Relaxed structures from a DFT study of a free-standing (100) film of 6 cation layers cut from antipolar orthorhombic (Pbca) HfO2; indexed on a 10.0 × 5.2 × 5.0 Å cell, with 1 NH3 taken up on each face per 26 Å² cell

They can include metastable forms, forms that only their symmetry keeps from distorting, and reference structures, such as a clean host or a free molecule. Many lattices were held, and may come from another functional. Learned potentials proposed many of the starting structures, and made any amorphous part.

A film (6 H, 12 Hf, 2 N and 24 O atoms), relaxed in r2SCAN+rVV10:
44
Lattice="5.0416 0 0 0 5.2154 0 0 0 31.8" pbc="T T F"
H 3.795 2.148 7.02
H 0.271 2.195 7.648
N 4.365 1.844 7.801
H 4.368 0.813 7.892
O 2.037 3.469 8.779
O 4.584 4.506 8.819
Hf 3.731 2.935 9.719
Hf 1.201 4.899 9.887
O 2.511 1.212 10.599
O 5.028 1.406 10.656
O 0.012 3.873 11.218
O 2.537 3.925 11.237
Hf 3.795 0.22 12.057
Hf 1.281 2.381 12.065
O 0.652 0.631 12.994
O 3.159 1.938 13.005
O 0.661 3.234 13.82
O 3.188 4.564 13.822
Hf 3.81 2.791 14.753
Hf 1.292 5.01 14.751
O 5.035 1.23 15.662
O 2.513 1.353 15.666
O 2.532 3.838 16.139
O 0.013 3.961 16.135
Hf 3.758 0.183 17.048
Hf 1.234 2.402 17.05
O 1.865 0.626 17.982
O 4.379 1.956 17.979
O 1.875 3.239 18.807
O 4.408 4.546 18.797
Hf 3.773 2.827 19.744
Hf 1.245 4.988 19.736
O 2.514 1.266 20.584
O 5.03 1.317 20.564
O 2.54 4.013 21.146
O 0.015 3.819 21.202
Hf 1.325 2.291 21.915
Hf 3.837 0.327 22.082
O 0.49 0.861 23.023
O 2.983 1.897 22.983
H 3.201 3.419 23.908
N 3.204 4.45 24
H 2.257 4.802 24.155
H 3.776 4.753 24.78
